Relaxed point defects in Bi2MgO5 (Pbca)

Each is one defect in a periodic cell, named by the atoms that it adds and removes. Nearby atoms may have rearranged, and its site needn't be the most stable one. Unless it was free, the lattice is the bulk crystal's, which may come from another functional.

Bi in place of one Mg atom (Bi33Mg15O80, charge +3), loosely relaxed in r2SCAN:
128
Lattice="-11.0113 0 0 -5.5056 0 10.1222 0 16.0309 0" pbc="T T T"
O -6.517 5.806 0.001
O -0.955 5.84 0.042
O -9.97 10.21 0.023
O -7.322 13.771 0.026
O -9.271 2.198 0.081
O -3.75 2.182 0.056
O -7.147 8.797 0.125
O -4.485 10.209 0.072
O -6.562 0.791 0.175
O -1.055 0.803 0.17
O -1.608 8.743 0.213
Bi -2.323 6.887 1.172
Bi -7.727 7.002 1.164
Bi -11.576 14.998 1.174
Bi -6.075 14.99 1.19
Bi -4.929 3.908 1.341
Bi -3.383 12.034 1.35
Mg -2.465 1.579 1.448
Bi -10.421 3.969 1.383
Bi -8.704 12.177 1.374
Mg -7.985 1.584 1.457
Mg -5.737 9.565 1.488
Bi -11.061 9.421 1.574
O -2.988 5.081 1.924
O -5.297 13.132 1.888
O -10.782 13.173 1.938
O -8.62 5.425 2.199
O -1.616 10.7 2.245
O -12.011 2.729 2.296
O -6.525 2.709 2.311
O -7.194 10.783 2.258
O -7.708 15.837 2.306
O -2.209 15.818 2.292
O -9.277 8.114 2.357
O -3.61 7.887 2.533
O -11.913 7.837 2.633
O -6.461 7.994 2.587
O -3.772 2.685 2.75
O -10.454 15.869 2.746
O -9.25 2.761 2.766
O -4.426 10.732 2.756
O -9.93 10.755 2.809
O -4.958 15.82 2.766
O -11.251 5.151 3.133
O -5.755 5.197 3.052
O -2.543 13.11 3.142
O -8.04 13.171 3.168
Mg -8.359 9.527 3.538
Mg -10.715 1.613 3.609
Mg -5.229 1.567 3.621
Mg -3.023 9.524 3.59
Bi -2.192 3.916 3.718
Bi -7.634 3.953 3.745
Bi -6.044 11.982 3.698
Bi -11.593 12.117 3.72
Bi -10.34 6.855 3.908
Bi -5.026 6.969 3.893
Bi -8.839 15.023 3.886
Bi -3.315 14.983 3.873
O -9.816 8.722 4.837
O -9.304 0.835 4.892
O -3.803 0.788 4.89
O -4.449 8.805 4.865
O -12.666 10.156 4.889
O -12.018 2.195 4.988
O -6.493 2.202 5.015
O -3.733 5.819 5.037
O -7.23 10.227 4.985
O -9.144 5.737 5.137
O -10.058 13.797 5.058
O -4.506 13.791 5.088
O -12.719 15.186 5.241
O -7.224 15.209 5.246
O -11.934 7.108 5.276
O -6.565 7.204 5.325
Bi -13.191 1.029 6.242
Bi -11.496 9.02 6.155
Bi -6.056 9.083 6.246
Bi -7.676 1.034 6.258
Bi -14.372 12.088 6.428
Bi -8.829 12.072 6.417
Bi -10.414 4.008 6.486
Bi -4.922 4.044 6.455
Mg -13.465 6.388 6.463
Mg -11.28 14.44 6.509
Mg -5.772 14.456 6.486
Mg -7.978 6.422 6.596
O -13.943 2.894 6.943
O -10.806 10.869 6.942
O -5.323 10.934 6.948
O -8.419 2.879 6.994
O -13.166 8.199 7.249
O -11.561 0.179 7.356
O -6.048 0.184 7.367
O -12.026 5.289 7.399
O -6.517 5.305 7.433
O -7.652 8.216 7.428
O -12.742 13.314 7.39
O -7.237 13.335 7.368
O -14.295 0.199 7.835
O -8.812 0.178 7.817
O -14.773 5.326 7.785
O -10.434 8.186 7.769
O -4.922 8.231 7.807
O -9.988 13.314 7.783
O -4.483 13.35 7.781
O -9.276 5.279 7.851
O -11.202 2.865 8.233
O -5.668 2.882 8.217
O -8.07 10.926 8.224
O -13.64 10.926 8.274
Bi -13.199 4.017 8.721
Mg -10.767 6.415 8.659
Mg -5.25 6.436 8.66
Bi -11.578 12.043 8.71
Bi -6.093 12.123 8.734
Mg -14.025 14.446 8.674
Mg -8.53 14.441 8.669
Bi -7.656 3.994 8.757
Bi -14.229 9.005 8.829
Bi -10.441 1.018 8.935
Bi -4.926 1.034 8.943
Bi -8.857 9.09 8.889
O -14.828 7.242 9.89
O -9.317 7.242 9.876
O -15.464 15.199 9.939
O -9.985 15.177 9.927
O -7.262 13.805 10.078

Bi in place of one Mg atom (Bi33Mg15O80, charge +2, atomic moments summing to 0.9 μB), loosely relaxed in r2SCAN:
128
Lattice="-11.0113 0 0 -5.5056 0 10.1222 0 16.0309 0" pbc="T T T"
O -4.527 10.227 0.048
O -7.314 13.793 0.012
O -9.258 2.201 0.072
O -3.749 2.185 0.062
O -7.178 8.811 0.142
O -6.554 0.799 0.175
O -1.048 0.812 0.176
O -1.735 8.77 0.195
Bi -2.342 6.894 1.154
Bi -7.731 6.992 1.169
Bi -11.578 14.998 1.178
Bi -6.072 14.987 1.186
Bi -4.922 3.911 1.356
Bi -10.416 3.954 1.386
Bi -3.37 12.014 1.354
Bi -8.711 12.166 1.403
Mg -7.978 1.581 1.452
Mg -2.466 1.582 1.452
Bi -11.057 9.412 1.526
Mg -5.757 9.568 1.468
O -2.969 5.069 1.914
O -5.298 13.134 1.892
O -10.796 13.171 1.937
O -8.525 5.26 2.045
O -12.017 2.706 2.313
O -6.517 2.694 2.32
O -1.647 10.712 2.288
O -7.197 10.768 2.281
O -7.711 15.836 2.298
O -2.214 15.821 2.287
O -6.347 7.933 2.508
O -9.145 7.996 2.501
O -11.885 7.709 2.578
O -3.553 7.865 2.589
O -9.251 2.723 2.749
O -4.437 10.722 2.747
O -10.458 15.866 2.75
O -3.769 2.684 2.75
O -9.894 10.812 2.843
O -4.958 15.831 2.76
O -5.723 5.159 3.096
O -2.556 13.124 3.138
O -11.175 5.076 3.203
O -8.017 13.183 3.188
Mg -10.719 1.607 3.614
Mg -5.228 1.574 3.623
Mg -3.033 9.536 3.597
Mg -8.414 9.556 3.585
Bi -2.17 3.922 3.714
Bi -7.645 3.956 3.718
Bi -6.037 11.976 3.702
Bi -11.598 12.107 3.722
Bi -10.39 6.875 3.938
Bi -5.007 6.966 3.894
Bi -8.835 15.026 3.886
Bi -3.319 14.986 3.871
O -9.902 8.774 4.839
O -9.301 0.841 4.894
O -3.803 0.797 4.888
O -4.455 8.811 4.873
O -12.729 10.179 4.941
O -12.009 2.203 5.001
O -6.476 2.21 5.027
O -7.238 10.23 5
O -9.142 5.768 5.125
O -3.749 5.818 5.08
O -10.054 13.815 5.058
O -4.522 13.812 5.08
O -12.717 15.201 5.234
O -7.215 15.228 5.243
O -11.983 7.128 5.292
O -6.576 7.215 5.295
Bi -13.19 1.032 6.243
Bi -11.534 9.041 6.181
Bi -6.063 9.081 6.25
Bi -7.67 1.044 6.258
Bi -14.358 12.089 6.415
Bi -8.835 12.068 6.411
Bi -10.396 4.005 6.47
Bi -4.91 4.046 6.457
Mg -13.475 6.381 6.492
Mg -11.28 14.446 6.504
Mg -5.773 14.457 6.491
Mg -7.968 6.425 6.582
O -13.94 2.888 6.955
O -8.414 2.881 6.997
O -10.808 10.881 6.953
O -5.31 10.926 6.953
O -13.167 8.176 7.294
O -11.56 0.183 7.359
O -6.051 0.183 7.377
O -12.019 5.27 7.38
O -6.507 5.308 7.418
O -7.668 8.214 7.416
O -12.743 13.332 7.381
O -7.243 13.338 7.354
O -14.3 0.194 7.828
O -8.807 0.184 7.814
O -14.765 5.32 7.82
O -9.267 5.288 7.838
O -10.439 8.179 7.756
O -4.921 8.223 7.802
O -9.989 13.325 7.772
O -4.486 13.345 7.78
O -11.181 2.866 8.22
O -5.669 2.881 8.221
O -13.565 10.91 8.184
O -8.085 10.924 8.206
Mg -10.773 6.412 8.641
Bi -13.177 4.018 8.74
Mg -5.244 6.44 8.667
Bi -11.576 12.057 8.716
Bi -6.099 12.113 8.722
Mg -14.029 14.443 8.668
Mg -8.529 14.441 8.66
Bi -7.647 4.015 8.762
Bi -14.241 9.034 8.838
Bi -10.433 1.02 8.936
Bi -4.922 1.035 8.946
Bi -8.877 9.09 8.891
O -9.39 7.234 9.903
O -15.465 15.2 9.94
O -9.98 15.181 9.924
O -14.887 7.3 9.953
O -15.43 10.321 10.048
O -12.059 5.823 10.064
O -6.503 5.846 10.114
O -7.262 13.82 10.069

Bi in place of one O atom (Bi33Mg16O79, charge +1), loosely relaxed in r2SCAN:
128
Lattice="-11.0113 0 0 -5.5056 0 10.1222 0 16.0309 0" pbc="T T T"
O -9.424 2.241 0.04
O -9.885 15.236 0.005
O -3.772 2.111 0.096
O -1.666 8.938 0.122
O -9.95 10.271 0.092
O -4.472 10.25 0.067
O -7.106 8.704 0.184
O -7.258 13.776 0.152
O -1.149 0.774 0.278
Bi -4.725 4.056 1.132
Bi -10.483 4.233 1.113
Bi -0.613 14.964 1.125
Bi -6.04 15.13 1.128
Bi -2.094 7.118 1.18
Mg -7.883 1.733 1.262
Bi -7.591 6.896 1.26
Mg -11.271 9.696 1.446
Mg -5.792 9.661 1.446
Bi -8.898 12.075 1.38
Bi -3.348 12.059 1.431
Mg -2.536 1.512 1.564
O -6.335 2.874 2.049
O -11.976 2.985 1.983
O -2.835 5.326 1.993
O -10.862 13.306 2.083
O -7.286 10.829 2.233
O -11.506 7.93 2.296
O -1.746 10.809 2.3
O -5.146 13.572 2.315
O -7.589 16.022 2.309
O -4.725 0.155 2.44
O -8.927 3.112 2.354
O -6.038 8.013 2.449
O -2.087 15.701 2.54
O -3.241 7.981 2.715
O -10.418 0.137 2.754
O -3.602 2.843 2.769
O -10.03 10.792 2.763
O -4.549 10.822 2.77
O -5.516 5.279 2.919
O -8.786 7.857 2.904
O -10.976 5.237 3.028
O -8.177 13.184 3.221
O -2.613 13.093 3.251
Mg -5.118 1.776 3.496
Bi -7.293 4.138 3.591
Bi -2.147 4.192 3.632
Mg -8.549 9.666 3.6
Mg -3.056 9.719 3.619
Bi -10.416 2.181 3.71
Bi -4.831 7.079 3.824
Bi -11.619 11.983 3.769
Bi -6.169 11.995 3.772
Bi -3.726 14.823 3.794
Bi -10.397 7.088 3.915
Bi -8.691 15.101 3.88
Mg -11.795 15.592 4.084
O -12.34 1.461 4.582
O -8.93 1.01 4.719
O -6.268 2.723 4.756
O -3.593 5.783 4.941
O -4.37 8.872 4.928
O -9.998 8.974 4.948
O -10.412 14.401 4.904
O -4.211 0.601 4.973
O -7.242 10.222 5
O -12.781 10.298 5.008
O -9.269 5.888 5.206
O -12.063 7.262 5.199
O -4.699 13.598 5.152
O -7.165 15.112 5.249
O -6.394 7.131 5.298
O -13.139 14.957 5.346
Bi -13.486 0.916 6.232
Bi -6.029 9.055 6.244
Bi -7.374 1.181 6.328
Bi -11.617 9.111 6.272
Bi -4.851 4.101 6.44
Bi -10.334 4.217 6.411
Bi -8.854 12.015 6.446
Mg -13.477 6.47 6.469
Mg -7.908 6.455 6.524
Bi -14.299 12.096 6.551
Mg -5.813 14.356 6.584
O -13.854 2.902 6.732
Mg -11.282 14.477 6.703
O -8.456 3.123 6.855
O -5.301 10.935 6.936
O -10.862 10.956 7.004
O -11.65 0.326 7.191
O -12.002 5.408 7.33
O -7.699 8.231 7.347
O -13.245 8.253 7.325
O -6.477 5.334 7.429
O -7.243 13.214 7.363
O -12.727 13.386 7.563
O -8.91 0.268 7.68
O -9.946 13.356 7.744
O -14.717 5.383 7.782
O -9.248 5.425 7.833
O -6.198 15.807 7.831
O -14.391 0.137 7.913
O -10.499 8.245 7.854
O -4.95 8.284 7.857
O -4.473 13.281 7.94
O -5.774 2.701 8.003
O -8.118 10.881 8.115
O -11.068 3.022 8.242
O -13.485 10.893 8.312
Bi -7.698 4.038 8.649
Mg -8.418 14.554 8.563
Bi -13.042 4.094 8.684
Mg -10.722 6.459 8.703
Mg -5.187 6.487 8.656
Bi -6.105 11.981 8.738
Bi -10.442 1.086 8.816
Bi -11.536 12.072 8.803
Mg -14.045 14.415 8.826
Bi -8.847 9.064 8.922
Bi -5.016 0.969 9.004
Bi -14.28 9.039 9.017
O -10.037 15.189 9.793
O -14.809 7.226 9.941
O -11.829 5.502 10.021
O -9.26 7.229 9.973
O -12.128 0.832 10.107
O -6.429 5.845 10.119
O -7.317 13.773 10.066

Bi in place of one O atom (Bi33Mg16O79, charge +3), loosely relaxed in r2SCAN:
128
Lattice="-11.0113 0 0 -5.5056 0 10.1222 0 16.0309 0" pbc="T T T"
O -6.482 0.741 0.022
O -0.962 5.909 0.018
O -4.539 10.212 0.02
O -7.26 13.796 0.038
O -3.797 2.173 0.099
O -9.942 10.234 0.134
O -1.215 0.706 0.182
O -7.141 8.766 0.152
O -1.738 8.904 0.201
O -9.504 2.143 0.671
Bi -10.531 4.462 0.993
Bi -0.64 14.907 1.12
Bi -5.957 14.977 1.095
Mg -7.746 1.499 1.216
Bi -7.666 6.952 1.176
Bi -2.225 7.084 1.236
Bi -4.891 3.898 1.304
Bi -8.876 11.99 1.417
Bi -3.358 11.962 1.386
Mg -2.563 1.469 1.516
Mg -11.287 9.641 1.471
Mg -5.791 9.597 1.453
O -1.061 2.989 1.901
O -8.449 5.096 1.908
O -3.008 5.22 1.93
O -10.858 13.216 2.019
O -5.228 13.265 2.082
O -6.574 2.694 2.276
O -11.538 7.841 2.296
O -6.014 7.783 2.292
O -7.287 10.714 2.286
O -1.744 10.743 2.349
O -7.541 15.874 2.298
O -4.733 15.992 2.472
O -1.99 15.762 2.567
O -10.343 -0.001 2.661
O -4.526 10.697 2.73
O -3.759 2.715 2.771
O -8.758 7.803 2.773
O -3.298 7.881 2.828
O -10.032 10.746 2.793
O -11.113 5.155 3.011
Bi -10.308 2.117 3.148
O -5.702 5.106 3.221
O -2.632 13.08 3.174
O -8.115 13.132 3.3
Mg -5.23 1.555 3.603
Bi -2.168 4.027 3.565
Mg -8.554 9.613 3.6
Bi -7.506 4.081 3.692
Mg -3.056 9.662 3.653
Bi -6.109 11.947 3.732
Bi -11.637 11.971 3.747
Bi -10.403 6.98 3.872
Bi -4.931 7.011 3.91
Bi -3.555 14.839 3.877
Bi -8.658 15.067 3.865
Mg -11.654 15.747 4.144
O -11.924 1.712 4.403
O -9.012 1.032 4.711
O -4.068 0.561 4.913
O -9.94 8.814 4.888
O -4.463 8.856 4.917
O -10.332 14.392 4.89
O -6.357 2.371 5.028
O -3.684 5.782 5.036
O -12.76 10.238 5.022
O -9.213 5.771 5.092
O -7.339 10.226 5.058
O -4.736 13.647 5.09
O -12.034 7.184 5.217
O -6.526 7.207 5.285
O -12.969 14.948 5.311
O -7.104 15.314 5.258
Bi -11.575 9.052 6.238
Bi -13.369 1.093 6.309
Bi -7.523 1.15 6.256
Bi -6.08 9.111 6.267
Bi -4.852 4.192 6.45
Bi -8.84 11.998 6.443
Bi -10.418 4.089 6.486
Mg -13.463 6.462 6.481
Mg -8.002 6.465 6.525
Bi -14.329 12.143 6.489
Mg -11.324 14.408 6.641
Mg -5.771 14.499 6.562
O -13.82 3.274 6.7
O -5.311 10.985 6.89
O -8.377 2.95 6.987
O -10.815 10.879 6.991
O -11.473 0.221 7.278
O -7.234 13.32 7.334
O -5.922 0.328 7.404
O -11.99 5.391 7.398
O -13.211 8.234 7.352
O -7.661 8.204 7.416
O -6.551 5.392 7.458
O -12.764 13.366 7.52
O -8.7 0.214 7.724
O -9.994 13.31 7.739
O -9.292 5.333 7.805
O -14.776 5.501 7.81
O -10.423 8.177 7.778
O -4.478 13.421 7.838
O -4.965 8.345 7.875
O -8.067 10.9 8.135
O -14.237 0.468 8.217
O -11.155 2.957 8.251
O -13.569 10.932 8.262
O -5.49 3.059 8.477
Bi -13.182 4.129 8.644
Mg -5.28 6.567 8.629
Mg -8.516 14.427 8.581
Bi -7.682 4.092 8.741
Mg -10.739 6.456 8.705
Bi -6.078 12.08 8.694
Bi -10.368 1.032 8.815
Bi -11.598 12.042 8.774
Mg -14.036 14.529 8.777
Bi -8.849 9.074 8.916
Bi -14.294 9.08 8.97
Bi -15.99 1.121 9.157
O -9.875 15.2 9.845
O -9.288 7.21 9.944
O -14.823 7.21 9.983
O -7.315 13.736 10.026
O -15.503 15.221 10.034
O -11.982 5.749 10.094

Bi in place of one O atom (Bi33Mg16O79, charge +5), loosely relaxed in r2SCAN:
128
Lattice="-11.0113 0 0 -5.5056 0 10.1222 0 16.0309 0" pbc="T T T"
O -4.488 10.235 0.035
O -3.803 2.196 0.114
O -7.139 8.779 0.14
O -9.928 10.24 0.102
O -7.211 13.784 0.093
O -1.211 0.707 0.216
O -1.721 8.913 0.181
O -9.529 2.149 0.708
Bi -10.56 4.443 1.028
Bi -7.669 6.96 1.145
Bi -0.632 14.902 1.105
Bi -5.956 15.038 1.122
Bi -2.219 7.103 1.202
Mg -7.765 1.523 1.257
Bi -4.907 3.92 1.309
Mg -11.268 9.632 1.444
Mg -5.773 9.607 1.439
Bi -8.87 11.995 1.408
Bi -3.324 11.979 1.444
Mg -2.636 1.448 1.557
O -8.461 5.082 1.856
O -3.006 5.24 1.918
O -1.127 2.948 1.972
O -10.835 13.262 2.052
O -6.003 7.774 2.249
O -6.582 2.709 2.298
O -11.518 7.82 2.263
O -1.731 10.744 2.338
O -7.258 10.755 2.278
O -5.083 13.5 2.279
O -7.555 15.886 2.309
O -4.723 0.124 2.47
O -2.037 15.713 2.567
O -10.393 16.015 2.684
O -3.787 2.786 2.807
O -8.745 7.79 2.761
O -3.295 7.887 2.804
O -10.016 10.729 2.764
O -4.531 10.728 2.754
O -11.106 5.138 3.03
Bi -10.443 2.076 3.21
O -5.738 5.12 3.211
O -8.12 13.14 3.315
O -2.584 13.072 3.28
Mg -5.245 1.658 3.643
Bi -2.226 4.117 3.588
Mg -8.538 9.605 3.586
Bi -7.548 4.125 3.663
Mg -3.056 9.656 3.655
Bi -11.605 11.922 3.77
Bi -6.121 11.929 3.784
Bi -3.653 14.825 3.795
Bi -10.398 6.985 3.863
Bi -4.932 7.023 3.891
Bi -8.656 15.063 3.885
Mg -11.714 15.603 4.118
O -12.04 1.554 4.548
O -8.97 1.061 4.655
O -4.011 0.657 4.932
O -9.93 8.817 4.875
O -4.446 8.845 4.914
O -10.336 14.404 4.936
O -3.702 5.755 5.013
O -12.743 10.239 5.006
O -7.294 10.236 5.016
O -6.35 2.415 5.115
O -9.197 5.768 5.073
O -4.736 13.712 5.131
O -12.03 7.18 5.2
O -6.531 7.219 5.257
O -7.103 15.324 5.279
O -13.048 15.026 5.398
Bi -13.376 0.98 6.239
Bi -11.566 9.049 6.232
Bi -7.552 1.149 6.269
Bi -6.066 9.101 6.261
Bi -10.386 4.092 6.435
Bi -8.84 12.015 6.449
Bi -4.869 4.095 6.454
Mg -13.467 6.457 6.454
Mg -7.976 6.466 6.498
Bi -14.31 12.167 6.495
Mg -5.78 14.498 6.615
O -13.738 2.987 6.653
Mg -11.282 14.451 6.704
O -5.303 10.981 6.879
O -8.409 2.913 7.031
O -10.812 10.887 6.978
O -11.563 0.327 7.205
O -11.987 5.346 7.341
O -13.187 8.212 7.345
O -6.51 5.326 7.391
O -7.64 8.193 7.41
O -7.237 13.321 7.353
O -6.003 0.304 7.473
O -12.736 13.383 7.538
O -8.836 0.184 7.657
O -9.269 5.339 7.778
O -14.719 5.394 7.771
O -10.41 8.186 7.766
O -4.932 8.302 7.84
O -9.984 13.312 7.77
O -4.471 13.401 7.87
O -14.258 0.4 8.073
O -8.052 10.885 8.102
O -13.551 10.924 8.226
O -11.099 3.001 8.257
O -5.467 3.035 8.469
Mg -5.235 6.519 8.599
Mg -8.517 14.438 8.598
Bi -13.119 4.111 8.669
Bi -7.7 4.103 8.74
Mg -10.733 6.461 8.673
Bi -6.076 12.045 8.69
Bi -10.392 1.094 8.826
Bi -11.58 12.011 8.769
Mg -14.008 14.493 8.791
Bi -14.286 9.08 8.94
Bi -8.836 9.077 8.904
Bi -15.982 1.12 9.156
O -9.904 15.262 9.83
O -14.81 7.192 9.945
O -9.287 7.208 9.923
O -12.022 5.734 10.02
O -7.324 13.731 10.043
O -15.459 15.26 10.023
O -12.048 0.767 10.114
O -6.468 5.888 10.104

Bi in place of one O atom (Bi33Mg16O79, charge +7), loosely relaxed in r2SCAN:
128
Lattice="-11.0113 0 0 -5.5056 0 10.1222 0 16.0309 0" pbc="T T T"
O -3.784 2.179 0.116
O -7.136 8.716 0.129
O -9.916 10.268 0.105
O -1.156 0.697 0.23
O -1.942 9.101 0.258
O -9.49 2.139 0.697
Bi -10.599 4.468 0.987
Bi -11.556 14.924 1.128
Bi -5.836 14.953 1.093
Mg -7.752 1.398 1.235
Bi -7.681 6.922 1.179
Bi -2.287 7.154 1.192
Bi -4.938 3.891 1.307
Mg -5.835 9.64 1.372
Mg -2.59 1.447 1.549
Mg -11.283 9.667 1.454
Bi -8.851 11.986 1.464
Bi -3.245 12.03 1.476
O -8.51 5.048 1.85
O -3.056 5.248 1.846
O -1.116 2.956 1.969
O -10.799 13.262 2.099
O -7.601 15.635 2.126
O -11.555 7.852 2.22
O -6.606 2.624 2.305
O -6.036 7.809 2.256
O -7.268 10.703 2.32
O -5.043 13.421 2.285
O -1.691 10.768 2.404
O -4.759 0.062 2.541
O -4.497 10.657 2.599
O -2.004 15.7 2.584
O -10.347 16.023 2.685
O -3.79 2.769 2.791
O -8.769 7.773 2.777
O -9.999 10.728 2.778
O -3.291 7.85 2.868
O -11.15 5.161 2.988
Bi -10.428 2.093 3.203
O -5.801 5.134 3.179
O -2.583 13.052 3.325
O -8.06 13.061 3.421
Bi -2.261 4.15 3.536
Bi -7.569 4.066 3.644
Mg -8.545 9.582 3.623
Mg -3.062 9.654 3.638
Mg -5.224 1.654 3.671
Bi -6.065 11.857 3.748
Bi -10.446 6.985 3.839
Bi -11.568 11.936 3.81
Bi -3.596 14.851 3.847
Bi -4.992 7.038 3.892
Bi -8.59 15.037 3.879
Mg -11.647 15.609 4.13
O -8.868 1.059 4.569
O -11.99 1.549 4.572
O -9.991 8.826 4.861
O -4.545 8.922 4.87
O -3.986 0.661 4.961
O -3.772 5.784 5.022
O -10.26 14.398 4.956
O -6.332 2.432 5.147
O -9.274 5.78 5.1
O -12.816 10.294 5.056
O -7.389 10.309 5.124
O -12.092 7.193 5.174
O -4.66 13.684 5.185
O -7.021 15.337 5.249
O -6.589 7.267 5.265
O -12.993 15.042 5.404
Bi -13.339 1.01 6.246
Bi -11.63 9.04 6.192
Bi -7.542 1.141 6.273
Bi -6.1 9.113 6.294
Bi -8.748 12.029 6.398
Bi -10.416 4.118 6.48
Bi -4.875 4.098 6.452
Mg -13.501 6.45 6.453
Mg -8.009 6.467 6.504
Bi -14.36 12.148 6.458
Mg -5.744 14.513 6.628
O -13.718 3.012 6.66
Mg -11.187 14.493 6.704
O -10.776 10.891 6.925
O -5.289 10.981 6.91
O -8.454 2.864 7.077
O -11.543 0.331 7.218
O -13.281 8.257 7.302
O -6.526 5.319 7.372
O -12.006 5.378 7.369
O -7.698 8.215 7.424
O -7.205 13.316 7.354
O -12.68 13.357 7.424
O -6.026 0.283 7.513
O -8.868 0.112 7.593
O -14.734 5.41 7.775
O -9.279 5.358 7.83
O -10.5 8.226 7.769
O -4.991 8.343 7.906
O -9.972 13.267 7.871
O -4.428 13.384 7.903
O -14.243 0.373 8.044
O -8.075 10.93 8.128
O -11.122 3 8.313
O -13.411 10.95 8.332
O -5.452 3.023 8.452
Mg -5.252 6.517 8.584
Bi -11.545 11.992 8.606
Mg -8.436 14.448 8.633
Bi -13.146 4.127 8.686
Bi -7.698 4.092 8.746
Mg -10.769 6.48 8.698
Bi -6.039 12.06 8.735
Bi -10.356 1.091 8.815
Bi -8.924 9.156 8.84
Mg -13.948 14.478 8.765
Bi -14.286 9.048 8.983
Bi -15.945 1.115 9.151
O -10.417 10.606 9.866
O -9.762 15.292 9.886
O -14.819 7.173 9.962
O -9.452 7.411 9.987
O -12.404 13.489 10.047
O -15.374 15.25 10.031
O -12.031 0.606 10.076
O -12.016 5.705 10.063
O -6.546 5.974 10.071
O -7.222 13.736 10.053

Bi in place of one O atom (Bi33Mg16O79, charge -1), loosely relaxed in r2SCAN:
128
Lattice="-11.0113 0 0 -5.5056 0 10.1222 0 16.0309 0" pbc="T T T"
O -9.176 2.175 0.102
O -3.682 2.158 0.081
O -1.676 8.829 0.107
O -9.969 10.278 0.083
O -4.43 10.367 0.061
O -1.787 13.778 0.13
O -1.035 0.749 0.184
O -6.566 0.763 0.18
O -7.223 8.831 0.262
Bi -2.182 6.946 1.157
Bi -11.551 14.979 1.241
Bi -6.053 14.997 1.217
Bi -4.87 3.958 1.296
Bi -7.57 6.897 1.285
Bi -10.392 3.919 1.356
Mg -11.286 9.591 1.42
Mg -5.695 9.678 1.387
Bi -8.935 12.059 1.388
Bi -3.294 12.077 1.424
Mg -7.923 1.605 1.5
Mg -2.45 1.557 1.492
O -8.409 5.001 1.824
O -2.923 5.094 1.883
O -10.8 13.196 2.046
O -7.125 10.922 2.1
O -5.241 13.277 2.11
O -11.662 7.834 2.247
O -1.701 10.763 2.21
O -11.997 2.646 2.319
O -6.454 2.724 2.301
O -7.687 15.845 2.329
O -2.179 15.828 2.356
O -6.201 8.155 2.546
O -3.443 7.837 2.583
O -8.814 7.707 2.737
O -9.93 10.597 2.749
O -4.927 15.919 2.75
O -9.234 2.709 2.802
O -3.762 2.732 2.75
O -5.83 5.407 2.759
O -4.504 10.775 2.757
O -10.446 15.891 2.786
Mg -8.136 9.501 3.018
O -11.22 5.054 3.085
O -8.084 13.192 3.168
O -2.556 13.146 3.27
Mg -3.103 9.576 3.493
Mg -10.716 1.625 3.643
Mg -5.211 1.637 3.614
Bi -7.646 4.03 3.645
Bi -2.145 3.954 3.678
Bi -6.107 12.05 3.673
Bi -11.639 11.902 3.758
Bi -10.59 6.869 3.908
Bi -4.944 6.97 3.864
Bi -8.843 15.028 3.889
Bi -3.35 15.014 3.896
O -13.108 10.52 4.845
O -9.315 0.816 4.933
O -3.809 0.835 4.911
O -4.213 8.648 4.949
O -7.789 10.151 4.852
O -12.014 2.18 5.021
O -6.538 2.151 4.98
O -3.85 5.572 5.001
O -10.068 13.87 5.119
O -4.622 13.865 5.096
O -9.22 5.549 5.191
O -6.503 7.017 5.238
O -12.387 7.219 5.167
O -7.281 15.137 5.34
O -12.776 15.19 5.308
Bi -9.404 9.184 5.84
Bi -13.189 1.042 6.275
Bi -7.674 1.028 6.281
Bi -5.977 9.058 6.259
Bi -14.413 12.193 6.338
Bi -8.667 12.407 6.312
Mg -13.56 6.221 6.416
Bi -12.394 9.098 6.372
Bi -4.932 3.935 6.501
Bi -10.327 4.006 6.464
Mg -7.875 6.22 6.484
O -10.444 11.034 6.519
Mg -11.284 14.491 6.533
Mg -5.727 14.498 6.618
O -5.382 11.259 6.72
O -13.927 2.848 7.047
O -8.368 2.86 7.049
O -8.027 8.108 7.179
O -11.984 5.284 7.33
O -11.531 0.216 7.381
O -5.98 0.267 7.362
O -6.471 5.233 7.45
O -12.673 13.327 7.391
O -13.478 7.777 7.612
O -7.166 13.509 7.593
O -14.78 5.236 7.785
O -9.924 13.39 7.834
O -14.277 0.149 7.859
O -8.783 0.176 7.866
O -9.251 5.281 7.882
O -10.524 8.474 7.872
O -13.553 10.558 7.921
O -4.414 13.394 7.909
O -8.006 10.776 7.958
O -5.147 8.264 8.11
O -11.165 2.886 8.352
O -5.641 2.876 8.368
Mg -10.72 6.529 8.585
Bi -11.489 12.026 8.57
Mg -5.153 6.373 8.724
Bi -6.046 12.025 8.65
Mg -13.947 14.425 8.743
Bi -7.646 4.031 8.848
Bi -13.111 4.086 8.774
Mg -8.478 14.483 8.813
Bi -15.88 1.017 9.001
Bi -10.414 1.036 8.973
Bi -8.815 9.093 8.996
Bi -14.402 8.911 9.087
O -9.312 7.23 9.932
O -11.927 5.856 10.021
O -15.387 15.206 10.039
O -9.921 15.23 10.016
O -6.495 5.774 10.055
O -14.773 7.067 10.088
O -12.597 13.699 10.061
